Relaxed structures: P-3m1 TiTe2(0001) on I-42d CuAlS2(101)

8 cells of TiTe2(0001) on 3 of CuAlS2(101), with [1-100] along [11-1]; the film is strained by −2.0% and −4.6% in the plane and +4.0% along its normal. The learned potential PET-MAD placed the film on the substrate, for up to three pairs of terminations. DFT then relaxed up to 6 Å on each side of the interface, with the rest of the substrate held and the rest of the film rigid, and the same atoms of each slab alone.

The interface (24 Al, 24 Cu, 48 S, 32 Te and 16 Ti atoms), relaxed in r2SCAN+rVV10:
144
Lattice="-2.6386 5.8518 0 -13.193 -5.8518 0 0 0 44.8" pbc="T T F"
S -11.865 -4.226 7
S -9.227 1.626 7
S -3.95 1.626 7
S -11.886 -0.674 7.932
S -6.609 -0.674 7.932
S -3.97 5.178 7.932
Al -10.968 -2.648 8.158
Al -8.329 3.203 8.158
Al -3.052 3.203 8.158
Al -13.182 -4.879 8.638
Al -10.543 0.973 8.638
Al -5.266 0.973 8.638
S -14.42 -3.061 9.341
S -9.143 -3.061 9.341
S -6.504 2.791 9.341
Cu -13.037 -1.278 9.801
Cu -7.759 -1.278 9.801
Cu -5.121 4.574 9.801
S -14.541 0.417 10.455
S -9.264 0.417 10.455
S -3.987 0.417 10.455
Cu -10.596 -3.644 11.004
Cu -7.958 2.208 11.004
Cu -2.68 2.208 11.004
S -11.861 -1.848 11.681
S -6.584 -1.848 11.681
S -3.945 4.004 11.681
Al -10.554 -0.097 12.229
Al -5.277 -0.097 12.229
Al -2.639 5.755 12.229
S -11.839 1.663 12.818
S -6.562 1.664 12.818
S -1.285 1.664 12.818
Al -13.193 -2.428 13.406
Al -7.916 -2.428 13.406
Al -5.277 3.424 13.406
S -14.512 -0.683 13.964
S -9.235 -0.683 13.964
S -3.958 -0.683 13.964
Cu -13.193 1.093 14.584
Cu -7.916 1.093 14.584
Cu -2.639 1.093 14.584
S -11.908 -2.999 15.173
S -9.27 2.853 15.173
S -3.993 2.853 15.173
Cu -10.554 -1.238 15.761
Cu -5.277 -1.238 15.761
Cu -2.639 4.614 15.761
S -11.874 0.538 16.381
S -6.596 0.538 16.381
S -1.319 0.538 16.381
Al -13.193 -3.569 16.939
Al -10.554 2.283 16.939
Al -5.277 2.283 16.939
S -14.477 -1.809 17.528
S -9.2 -1.809 17.528
S -6.562 4.043 17.528
Al -13.193 -0.048 18.116
Al -7.916 -0.048 18.116
Al -2.639 -0.048 18.116
S -11.874 -4.156 18.674
S -9.235 1.696 18.674
S -3.958 1.696 18.674
Cu -10.554 -2.38 19.294
Cu -7.916 3.472 19.294
Cu -2.639 3.472 19.294
S -11.894 -0.614 19.889
S -6.622 -0.625 19.88
S -3.976 5.234 19.88
Cu -13.185 -4.716 20.485
Cu -5.286 1.137 20.468
Cu -10.56 1.155 20.49
S -14.488 -2.916 21.053
S -9.242 -2.911 21.091
S -6.577 2.941 21.051
Al -13.166 -1.203 21.663
Al -7.897 -1.2 21.654
Al -5.256 4.656 21.65
S -14.424 0.59 22.21
S -9.128 0.607 22.197
S -3.877 0.594 22.182
Al -7.826 2.365 22.837
Al -2.572 2.351 22.82
Al -10.482 -3.524 22.889
S -6.553 -1.741 23.416
S -3.909 4.106 23.404
S -11.857 -1.77 23.451
Cu -10.798 0.225 23.56
Cu -5.542 0.279 23.592
Cu -0.293 0.287 23.571
S -6.755 1.773 24.65
S -12.056 1.642 24.675
S -1.579 1.706 24.659
Cu -7.845 -2.731 24.905
Cu -13.357 -2.506 24.913
Cu -4.953 2.949 24.986
Te -13.888 -1.873 27.443
Te -4.071 2.515 27.421
Te -10.998 -4.063 27.522
Te -7.652 -2.606 27.507
Te -4.389 -1.17 27.457
Te -10.632 -0.419 27.488
Te -1.059 0.275 27.515
Te -7.368 0.997 27.606
Ti -12.728 -0.148 29.249
Ti -3.169 0.538 29.199
Ti -2.822 4.206 29.22
Ti -13.071 -3.834 29.263
Ti -9.782 -2.364 29.257
Ti -6.455 -0.9 29.309
Ti -9.441 1.285 29.296
Ti -6.149 2.752 29.25
Te -11.87 -2.102 31.006
Te -8.558 -0.661 31.036
Te -14.825 0.07 30.995
Te -5.224 0.831 31.004
Te -11.537 1.555 31.018
Te -1.974 2.269 30.971
Te -8.215 3.004 31.035
Te -4.916 4.475 30.974
Te -10.978 -4.029 34.334
Te -7.679 -2.566 34.334
Te -13.946 -1.834 34.334
Te -4.381 -1.103 34.334
Te -10.648 -0.371 34.334
Te -1.083 0.36 34.334
Te -7.35 1.092 34.334
Te -4.051 2.555 34.334
Ti -13.07 -3.781 36.096
Ti -9.771 -2.318 36.096
Ti -6.473 -0.855 36.096
Ti -12.74 -0.124 36.096
Ti -3.175 0.608 36.096
Ti -9.442 1.339 36.096
Ti -6.143 2.802 36.096
Ti -2.845 4.265 36.096
Te -11.862 -2.053 37.865
Te -8.564 -0.59 37.865
Te -14.831 0.142 37.865
Te -5.266 0.873 37.865
Te -11.532 1.604 37.865
Te -1.968 2.336 37.865
Te -8.234 3.068 37.865
Te -4.936 4.53 37.865

The strained slab of P-3m1 TiTe2(0001) alone (32 Te and 16 Ti atoms), relaxed in r2SCAN+rVV10:
48
Lattice="-2.6386 5.8518 0 -13.193 -5.8518 0 0 0 24" pbc="T T F"
Te -10.97 -4.076 6.819
Te -7.672 -2.613 6.819
Te -13.938 -1.882 6.819
Te -4.374 -1.15 6.819
Te -10.64 -0.418 6.819
Te -1.075 0.313 6.819
Te -7.342 1.044 6.819
Te -4.043 2.507 6.818
Ti -13.06 -3.82 8.586
Ti -9.763 -2.356 8.587
Ti -6.464 -0.894 8.586
Ti -12.732 -0.163 8.586
Ti -3.166 0.569 8.586
Ti -9.433 1.301 8.586
Ti -6.135 2.763 8.586
Ti -2.837 4.226 8.586
Te -11.851 -2.106 10.336
Te -8.553 -0.643 10.335
Te -14.819 0.088 10.335
Te -5.254 0.82 10.335
Te -11.521 1.552 10.335
Te -1.956 2.283 10.335
Te -8.223 3.015 10.335
Te -4.924 4.477 10.335
Te -10.974 -4.019 13.637
Te -7.676 -2.556 13.637
Te -13.943 -1.824 13.637
Te -4.378 -1.093 13.637
Te -10.644 -0.361 13.637
Te -1.079 0.37 13.637
Te -7.346 1.102 13.637
Te -4.048 2.565 13.637
Ti -13.066 -3.771 15.398
Ti -9.768 -2.308 15.398
Ti -6.47 -0.846 15.398
Ti -12.736 -0.114 15.398
Ti -3.171 0.618 15.398
Ti -9.438 1.349 15.398
Ti -6.14 2.812 15.398
Ti -2.842 4.275 15.398
Te -11.859 -2.043 17.168
Te -8.56 -0.58 17.168
Te -14.827 0.151 17.168
Te -5.262 0.883 17.168
Te -11.529 1.614 17.168
Te -1.964 2.346 17.168
Te -8.231 3.077 17.168
Te -4.932 4.54 17.168

The interface (24 Al, 24 Cu, 48 S, 32 Te and 16 Ti atoms), relaxed in r2SCAN+rVV10:
144
Lattice="-2.6386 5.8518 0 -13.193 -5.8518 0 0 0 44.8" pbc="T T F"
S -14.845 -1.872 6.758
S -9.568 -1.872 6.758
S -4.291 -1.872 6.758
Cu -13.29 -3.168 7.367
Cu -8.013 -3.168 7.367
Cu -5.374 2.683 7.367
Cu -13.519 -0.597 7.996
Cu -8.242 -0.597 7.996
Cu -2.965 -0.597 7.996
S -11.763 -4.327 8.296
S -9.125 1.525 8.296
S -3.848 1.525 8.296
Al -10.469 -2.465 8.7
Al -7.831 3.387 8.7
Al -2.554 3.387 8.7
S -11.804 -0.74 9.414
S -6.527 -0.74 9.414
S -3.888 5.112 9.414
Al -13.202 -4.789 9.995
Al -10.564 1.062 9.995
Al -5.286 1.062 9.995
S -9.246 -3.051 10.553
S -6.608 2.801 10.553
S -1.331 2.801 10.553
Cu -13.194 -1.281 11.156
Cu -7.917 -1.281 11.156
Cu -5.279 4.571 11.156
S -14.547 0.474 11.751
S -9.27 0.474 11.751
S -3.993 0.474 11.751
Cu -10.554 -3.618 12.34
Cu -7.916 2.234 12.34
Cu -2.639 2.234 12.34
S -11.874 -1.842 12.96
S -6.596 -1.842 12.96
S -3.958 4.01 12.96
Al -10.554 -0.097 13.518
Al -5.277 -0.097 13.518
Al -2.639 5.755 13.518
S -11.839 1.663 14.107
S -6.562 1.664 14.107
S -1.285 1.664 14.107
Al -13.193 -2.428 14.695
Al -7.916 -2.428 14.695
Al -5.277 3.424 14.695
S -14.512 -0.683 15.253
S -9.235 -0.683 15.253
S -3.958 -0.683 15.253
Cu -13.193 1.093 15.873
Cu -7.916 1.093 15.873
Cu -2.639 1.093 15.873
S -11.908 -2.999 16.462
S -9.27 2.853 16.462
S -3.993 2.853 16.462
Cu -10.554 -1.238 17.05
Cu -5.277 -1.238 17.05
Cu -2.639 4.614 17.05
S -11.874 0.538 17.67
S -6.596 0.538 17.67
S -1.319 0.538 17.67
Al -13.193 -3.569 18.228
Al -10.554 2.283 18.228
Al -5.277 2.283 18.228
S -14.477 -1.809 18.817
S -9.2 -1.809 18.817
S -6.562 4.043 18.817
Al -13.18 -0.053 19.409
Al -7.905 -0.052 19.406
Al -2.624 -0.055 19.411
S -11.861 -4.157 19.963
S -9.223 1.693 19.961
S -3.942 1.693 19.961
Cu -10.55 -2.374 20.624
Cu -7.916 3.478 20.621
Cu -2.632 3.474 20.625
S -11.896 -0.593 21.177
S -6.623 -0.592 21.172
S -3.979 5.254 21.18
Cu -13.072 -4.764 21.833
Cu -10.431 1.093 21.835
Cu -5.152 1.084 21.83
S -14.407 -2.952 22.324
S -9.125 -2.944 22.317
S -6.49 2.897 22.306
Al -13.168 -1.128 22.997
Al -7.898 -1.11 22.995
Al -2.618 -1.135 22.996
Al -10.916 -3.372 23.542
Al -8.292 2.501 23.522
Al -3.013 2.474 23.543
S -14.516 0.517 23.698
S -9.24 0.535 23.707
S -3.963 0.509 23.696
S -11.802 -1.732 24.612
S -6.535 -1.714 24.608
S -3.937 4.079 24.636
Te -10 -1.021 27.746
Te -6.723 0.446 27.722
Te -12.983 1.181 27.719
Te -3.413 1.909 27.725
Te -6.395 4.108 27.711
Te -3.079 5.588 27.748
Te -13.336 -2.481 27.754
Te -9.687 2.606 27.767
Ti -12.439 -4.41 29.513
Ti -9.137 -2.968 29.513
Ti -5.84 -1.503 29.487
Ti -12.101 -0.765 29.491
Ti -2.545 -0.03 29.491
Ti -8.793 0.685 29.526
Ti -5.507 2.169 29.48
Ti -2.22 3.638 29.511
Te -4.633 0.225 31.236
Te -4.312 3.881 31.247
Te -11.226 -2.699 31.258
Te -7.914 -1.254 31.262
Te -14.193 -0.505 31.254
Te -10.898 0.942 31.261
Te -1.341 1.687 31.255
Te -7.589 2.419 31.251
Te -13.317 -2.429 34.59
Te -10.019 -0.966 34.59
Te -6.721 0.497 34.59
Te -12.987 1.228 34.59
Te -3.422 1.96 34.59
Te -9.689 2.691 34.59
Te -6.391 4.154 34.59
Te -3.092 5.617 34.59
Ti -12.441 -4.376 36.352
Ti -9.142 -2.913 36.352
Ti -5.844 -1.45 36.352
Ti -12.111 -0.719 36.352
Ti -2.546 0.013 36.352
Ti -8.812 0.744 36.352
Ti -5.514 2.207 36.352
Ti -2.216 3.67 36.352
Te -11.233 -2.648 38.121
Te -7.935 -1.185 38.121
Te -14.201 -0.454 38.121
Te -4.636 0.278 38.121
Te -10.903 1.009 38.121
Te -1.338 1.741 38.121
Te -7.605 2.472 38.121
Te -4.307 3.935 38.121
